Relaxed structures: NaHgBiF6

One point defect at a time was put into NaHgBiF6: F vacancy (next to 2 Bi, 8 F, 1 Hg and 1 Na); H interstitial. The perfect cell has 27 atoms. Its lattice was held, and the atoms relaxed.

NaHgBiF6 (P3), relaxed in r2SCAN:
{"group": "P3", "cell": {"a": 6.052, "c": 3.697}, "sites": [["Bi", "1b", "1/3", "2/3", 0.6826], ["F", "3d", 0.0869, 0.694, 0.1948], ["F", "3d", 0.3765, 0.0749, 0.6998], ["Hg", "1c", "2/3", "1/3", 0.2032], ["Na", "1a", 0, 0, 0.9892]]}

A neutral F vacancy (next to 2 Bi, 8 F, 1 Hg and 1 Na) in NaHgBiF6 (P3), 27-atom cell, spin-polarized, relaxed in PBEsol:
26
Lattice="6.0708 0 3.676 -3.0354 5.2575 3.676 -3.0354 -5.2575 3.676" pbc="T T T"
F -1.5 -1.801 3.145
F 2.293 -0.406 3.07
Na 0.034 -0.096 3.245
F 1.047 1.561 4.531
F 0.707 -1.969 4.78
Bi -3.065 -1.694 4.8
F -1.912 0.288 4.846
Bi 3.063 -1.796 4.876
F 4.243 0.214 4.933
Bi 0.038 3.575 4.92
F -2.357 3.48 5.058
F -2.042 -3.761 5.153
Hg -0.068 -3.435 6.638
Hg -2.981 1.703 6.565
Hg 3.326 1.841 6.646
F 1.574 3.641 6.552
F 2.308 -3.192 6.654
F -1.553 -1.579 6.668
F -3.993 -0.46 6.652
F 2.218 -0.474 6.655
F -0.632 2.112 6.671
Na 0.054 0.024 7.048
F 0.626 -1.897 8.293
F -2.14 0.466 8.424
F 1.395 1.575 8.529
Na -0.017 0.011 10.948

A neutral F vacancy (next to 2 Bi, 8 F, 1 Hg and 1 Na) in NaHgBiF6 (P3), 27-atom cell, spin-polarized, relaxed in r2SCAN:
26
Lattice="6.0518 0 3.6965 -3.0259 5.241 3.6965 -3.0259 -5.241 3.6965" pbc="T T T"
F 2.284 -0.419 3.074
F -1.505 -1.756 3.164
Na 0.054 -0.109 3.265
F 1.048 1.524 4.582
F 0.698 -1.944 4.816
Bi -3.052 -1.678 4.83
Bi 3.05 -1.789 4.905
F -1.904 0.276 4.909
F 4.208 0.25 4.91
Bi 0.031 3.549 4.954
F -1.96 -3.755 5.12
F -2.394 3.499 5.124
Hg -3.001 1.704 6.638
F 1.567 3.622 6.569
Hg -0.05 -3.443 6.691
F 2.319 -3.183 6.677
F -1.563 -1.605 6.711
F -3.992 -0.453 6.686
F 2.224 -0.46 6.704
Hg 3.332 1.846 6.696
F -0.645 2.104 6.721
Na 0.041 0.011 7.055
F 0.611 -1.871 8.312
F -2.115 0.439 8.471
F 1.4 1.576 8.568
Na -0.019 0.003 11.017

A neutral H interstitial in NaHgBiF6 (P3), 27-atom cell, spin-polarized, relaxed in PBEsol:
28
Lattice="6.0708 0 3.676 -3.0354 5.2575 3.676 -3.0354 -5.2575 3.676" pbc="T T T"
H 1.437 0.532 1.732
F 1.73 -0.344 2.524
F -0.663 2.043 2.909
F -1.466 -1.725 2.97
Na -0.145 -0.031 3.709
F -2.427 3.165 4.567
F -1.871 -3.972 4.681
F 0.721 -1.9 4.674
Bi -0.008 3.44 4.733
Bi -3.149 -1.682 4.837
F -2.106 0.353 4.767
Bi 3.053 -1.822 4.855
F 4.073 0.287 4.906
F 1.206 1.479 4.908
Hg 2.989 1.725 6.525
F 2.482 -3.187 6.584
F -1.544 -1.616 6.577
F -3.928 -0.419 6.585
Hg -3.009 1.768 6.587
F -0.737 2.128 6.596
F 1.403 3.646 6.575
Hg 0.099 -3.453 6.737
F 2.107 -0.513 6.655
Na -0.053 0.022 7.147
F -2.048 0.331 8.335
F 1.302 1.555 8.4
F 0.638 -1.702 8.619
Na -0.085 -0.108 10.609

A neutral H interstitial in NaHgBiF6 (P3), 27-atom cell, spin-polarized, relaxed in r2SCAN:
28
Lattice="6.0518 0 3.6965 -3.0259 5.241 3.6965 -3.0259 -5.241 3.6965" pbc="T T T"
H 1.399 0.506 1.734
F 1.729 -0.374 2.562
F -0.661 2.041 2.936
F -1.455 -1.715 2.984
Na -0.142 -0.025 3.725
F -2.43 3.178 4.579
F -1.89 -4.015 4.719
F 0.707 -1.885 4.702
F -2.095 0.358 4.788
Bi -0.001 3.43 4.774
Bi 3.042 -1.808 4.889
Bi -3.145 -1.665 4.878
F 4.093 0.296 4.962
F 1.191 1.456 4.956
F 2.496 -3.181 6.599
F -1.545 -1.599 6.61
F -3.91 -0.404 6.607
Hg 2.982 1.722 6.564
Hg -3.001 1.776 6.621
F -0.737 2.12 6.632
F 1.401 3.637 6.606
F 2.101 -0.515 6.701
Hg 0.101 -3.457 6.763
Na -0.05 0.023 7.174
F -2.026 0.333 8.368
F 1.301 1.551 8.43
F 0.624 -1.675 8.68
Na -0.08 -0.11 10.646
